Relaxed crystal structures

BaY2S4 (Pnma), relaxed in HSEsol:
{"group": "Pnma", "cell": {"a": 12.108, "b": 4.005, "c": 14.388}, "sites": [["Ba", "4c", 0.2427, 0.25, 0.1616], ["Y", "4c", 0.0684, 0.25, 0.3917], ["Y", "4c", 0.0786, 0.25, 0.8982], ["S", "4c", 0.0812, 0.25, 0.5777], ["S", "4c", 0.2923, 0.25, 0.8347], ["S", "4c", 0.3744, 0.25, 0.5231], ["S", "4c", 0.4784, 0.25, 0.2829]]}

BaYMnH6 (F-43m), relaxed in HSEsol:
{"group": "F-43m", "cell": {"a": 7.278}, "sites": [["Mn", "4a", 0, 0, 0], ["Y", "4c", 0.25, 0.25, 0.25], ["Ba", "4d", 0.75, 0.75, 0.75], ["H", "24f", 0.2315, 0, 0]]}

BaYSbS4 (Pnma), relaxed in HSEsol:
{"group": "Pnma", "cell": {"a": 12.374, "b": 3.984, "c": 14.424}, "sites": [["Ba", "4c", 0.2407, 0.25, 0.1666], ["Y", "4c", 0.0633, 0.25, 0.3922], ["Sb", "4c", 0.0725, 0.25, 0.8979], ["S", "4c", 0.0869, 0.25, 0.577], ["S", "4c", 0.3071, 0.25, 0.8324], ["S", "4c", 0.3851, 0.25, 0.5373], ["S", "4c", 0.4727, 0.25, 0.2854]]}

BaYTiN3 (C2/c), relaxed in HSEsol:
{"group": "C2/c", "cell": {"a": 5.793, "b": 11.111, "c": 5.725, "beta": 97.43}, "sites": [["Ba", "4e", 0, 0.7525, 0.25], ["Y", "4e", 0, 0.4284, 0.25], ["Ti", "4e", 0, 0.0557, 0.25], ["N", "4e", 0, 0.2232, 0.25], ["N", "8f", 0.2288, 0.0249, -0.0039]]}

BaY2ReN5 (I4/mcm), relaxed in HSEsol:
{"group": "I4/mcm", "cell": {"a": 6.819, "c": 11.221}, "sites": [["Ba", "4a", 0, 0, 0.25], ["Y", "8h", 0.1897, 0.6897, 0], ["Re", "4b", 0, 0.5, 0.25], ["N", "4c", 0, 0, 0], ["N", "16l", 0.3571, 0.8571, 0.1474]]}

BaYZrN3 (C2/c), relaxed in HSEsol:
{"group": "C2/c", "cell": {"a": 5.945, "b": 11.575, "c": 5.912, "beta": 96.8}, "sites": [["Ba", "4e", 0, 0.7501, 0.25], ["Y", "4e", 0, 0.4309, 0.25], ["Zr", "4e", 0, 0.0599, 0.25], ["N", "4e", 0, 0.2356, 0.25], ["N", "8f", 0.2383, 0.0242, -0.0013]]}

BaYTa2N5 (P4/mmm), relaxed in HSEsol:
{"group": "P4/mmm", "cell": {"a": 3.983, "c": 7.727}, "sites": [["Ba", "1a", 0, 0, 0], ["Y", "1b", 0, 0, 0.5], ["Ta", "2h", 0.5, 0.5, 0.2518], ["N", "1c", 0.5, 0.5, 0], ["N", "4i", 0, 0.5, 0.3087]]}

Ba3Y2ScTi3N9 (C2/c), relaxed in HSEsol:
{"group": "C2/c", "cell": {"a": 5.751, "b": 10.896, "c": 17.109, "beta": 94.73}, "sites": [["Ba", "4e", 0, 0.2385, 0.25], ["Ba", "8f", -0.0077, 0.7474, 0.0845], ["Sc", "4e", 0, 0.5667, 0.25], ["Y", "8f", -0.0052, 0.4299, 0.0849], ["Ti", "4e", 0, 0.9423, 0.25], ["Ti", "8f", -0.0045, 0.0562, 0.0832], ["N", "4e", 0, 0.7677, 0.25], ["N", "8f", -0.0122, 0.2247, 0.0827], ["N", "8f", 0.2293, 0.0224, -0.0009], ["N", "8f", 0.2367, 0.0183, 0.3301], ["N", "8f", 0.2308, 0.0081, 0.6684]]}

Ba2Y2ZrTiN6 (C2), relaxed in HSEsol:
{"group": "C2", "cell": {"a": 5.871, "b": 11.348, "c": 5.82, "beta": 96.52}, "sites": [["Ba", "2a", 0, 0.751, 0], ["Ba", "2b", 0, 0.2488, 0.5], ["Y", "2a", 0, 0.4376, 0], ["Y", "2b", 0, 0.578, 0.5], ["Ti", "2a", 0, 0.0674, 0], ["Zr", "2b", 0, 0.9512, 0.5], ["N", "2a", 0, 0.2327, 0], ["N", "2b", 0, 0.7736, 0.5], ["N", "4c", 0.2362, 0.0366, 0.7549], ["N", "4c", 0.7687, 0.9915, 0.7601]]}

BaYHfN3 (C2/c), relaxed in HSEsol:
{"group": "C2/c", "cell": {"a": 5.929, "b": 11.527, "c": 5.888, "beta": 96.72}, "sites": [["Ba", "4e", 0, 0.7492, 0.25], ["Y", "4e", 0, 0.43, 0.25], ["Hf", "4e", 0, 0.0588, 0.25], ["N", "4e", 0, 0.2345, 0.25], ["N", "8f", 0.2371, 0.0241, -0.001]]}
